Relaxed structures from a DFT study of Ge on Si's site next to O on N's site in Si3N4 (P63/m); on the N site with 3 Si at a mean 1.73 Å

They can include metastable forms, forms that only their symmetry keeps from distorting, and reference structures, such as a clean host or a free molecule. Many lattices were held, and may come from another functional. Learned potentials proposed many of the starting structures, and made any amorphous part.

A supercell with the defect (1 Ge, 95 N, 1 O and 71 Si atoms, net moment 1 μB), relaxed in HSE06:
168
Lattice="0 -13.173 0 11.4082 -6.5865 0 -3.8027 6.5865 11.6245" pbc="T T T"
N 8.62 -15.357 0.717
Si 5.386 -14.68 0.727
Si 10.01 -14.313 0.726
N 5.188 -12.959 0.735
N 1.382 -11.181 0.736
N 8.975 -11.199 0.728
Si 7.374 -10.526 0.729
Si -0.182 -10.422 0.743
N 4.815 -8.75 0.725
N 7.57 -8.813 0.732
N 0.011 -8.723 0.745
Si 1.608 -8.078 0.729
Si 6.222 -7.732 0.722
N 1.432 -6.36 0.722
N 5.169 -4.622 0.73
Si 3.591 -3.904 0.728
N 1.001 -2.165 0.728
N 3.796 -2.188 0.727
Si 2.413 -1.147 0.726
Si 9.165 -8.2 0.775
N 9.108 -6.481 0.784
Si 9.012 -5.444 2.147
N 7.616 -4.409 2.141
N 10.398 -17.561 2.168
Si 7.818 -15.862 2.17
N 6.232 -15.146 2.172
N 2.386 -13.374 2.181
N 9.979 -13.375 2.181
Si 5.172 -12.018 2.19
Si 2.211 -11.646 2.186
Si 9.813 -11.648 2.184
N 3.801 -10.97 2.189
N 6.582 -11.012 2.188
Si 4.015 -9.255 2.181
N 10.016 -8.65 2.212
N 2.433 -8.546 2.181
N 6.204 -6.796 2.18
Si 1.391 -5.432 2.181
Si 6.02 -5.071 2.175
N 0.006 -4.407 2.178
N 2.784 -4.401 2.181
Si 0.215 -2.694 2.189
N 8.625 -15.359 3.624
Si 5.397 -14.695 3.627
Si 10.023 -14.329 3.63
N 5.206 -12.97 3.639
N 1.376 -11.199 3.639
N 8.975 -11.208 3.636
Si -0.212 -10.496 3.633
Si 7.392 -10.501 3.637
N 0 -8.779 3.634
N 4.823 -8.762 3.635
N 7.605 -8.784 3.637
Si 1.593 -8.107 3.635
Si 9.2 -8.114 3.643
Si 6.227 -7.743 3.634
N 1.414 -6.382 3.631
N 9.035 -6.383 3.624
N 5.183 -4.618 3.627
Si 3.596 -3.91 3.632
N 1.02 -2.176 3.635
N 3.804 -2.194 3.63
Si 2.423 -1.154 3.633
Si 5.186 -12.025 5.097
Si 2.212 -11.653 5.089
N 3.805 -10.982 5.097
N 6.585 -10.998 5.09
Si 4.016 -9.266 5.089
N 2.43 -8.559 5.086
N -1.414 -6.794 5.084
N 6.195 -6.795 5.086
Si 1.381 -5.433 5.083
Si 8.992 -5.437 5.077
Si -1.594 -5.067 5.085
Si 6.015 -5.07 5.082
N 0 -4.393 5.084
N 2.785 -4.413 5.081
N 7.608 -4.397 5.076
Si 0.212 -2.676 5.089
Si 7.819 -2.68 5.078
N -1.373 -1.973 5.096
N 6.234 -1.973 5.075
N 2.393 -0.206 5.087
N -1.016 2.176 5.085
N 8.626 -15.352 6.534
N 5.231 -12.971 6.549
N 1.38 -11.203 6.544
N 8.979 -11.2 6.536
Si -0.207 -10.496 6.536
Si 7.392 -10.496 6.541
N 0.002 -8.78 6.538
N 4.82 -8.77 6.544
N 7.605 -8.779 6.54
Si 1.594 -8.109 6.538
Si 9.197 -8.106 6.543
Si -1.381 -7.741 6.537
Si 6.22 -7.743 6.54
N 1.404 -6.384 6.534
N 9.02 -6.381 6.535
N 5.175 -4.622 6.531
Si 3.592 -3.915 6.534
N 1.022 -2.175 6.541
N 3.803 -2.198 6.532
Si 5.398 -1.528 6.528
Si 2.425 -1.156 6.539
Si 5.209 -12.031 8.025
N 3.813 -10.995 8.03
N 6.594 -10.975 8.005
Si 4.015 -9.275 7.999
N 2.429 -8.56 7.994
N -1.417 -6.788 7.989
N 6.176 -6.788 7.989
Si 1.369 -5.432 7.982
Si -1.592 -5.061 7.987
Si 6.011 -5.062 7.985
N -0.002 -4.383 7.985
N 2.78 -4.426 7.982
N 7.611 -4.407 7.99
Si 0.212 -2.668 7.994
Si 7.821 -2.695 7.981
N 6.214 -2.064 7.959
N -1.37 -1.959 7.995
N 2.401 -0.209 7.993
Si -2.412 1.155 7.986
Si 2.217 1.517 7.996
N -1.019 2.186 7.987
Si 7.423 -10.421 9.43
N -0.007 -8.774 9.442
N 7.617 -8.723 9.428
Si 1.584 -8.094 9.441
Si -1.389 -7.734 9.444
Si 6.208 -7.726 9.444
N 1.385 -6.373 9.436
N -2.421 -4.595 9.437
N 5.173 -4.612 9.441
Si 3.572 -3.939 9.442
N 1.013 -2.164 9.45
N 3.767 -2.226 9.439
Si 5.363 -1.614 9.396
Si -2.195 -1.49 9.445
N 5.305 0.106 9.388
N -2.371 0.227 9.446
N 1.366 1.964 9.441
Si -0.212 2.683 9.441
N -2.801 4.421 9.442
N 4.817 -8.77 9.452
Si 2.42 -1.146 9.451
Ge 6.302 -12.65 10.898
O 3.643 -10.848 10.897
N 6.631 -10.844 10.899
Si 3.99 -9.244 10.897
N 2.423 -8.497 10.896
N -1.415 -6.781 10.897
N 6.177 -6.783 10.897
Si 1.361 -5.437 10.898
Si -1.598 -5.051 10.899
Si 6.007 -5.06 10.897
N -0.006 -4.382 10.899
N 2.776 -4.439 10.897
N 7.602 -4.392 10.897
Si 0.207 -2.667 10.899
Si 7.812 -2.68 10.898
N -1.375 -1.958 10.899
N 6.189 -2.025 10.898
N 2.413 -0.183 10.898
Si -2.414 1.17 10.897
Si 2.202 1.537 10.898
N -1.021 2.197 10.897
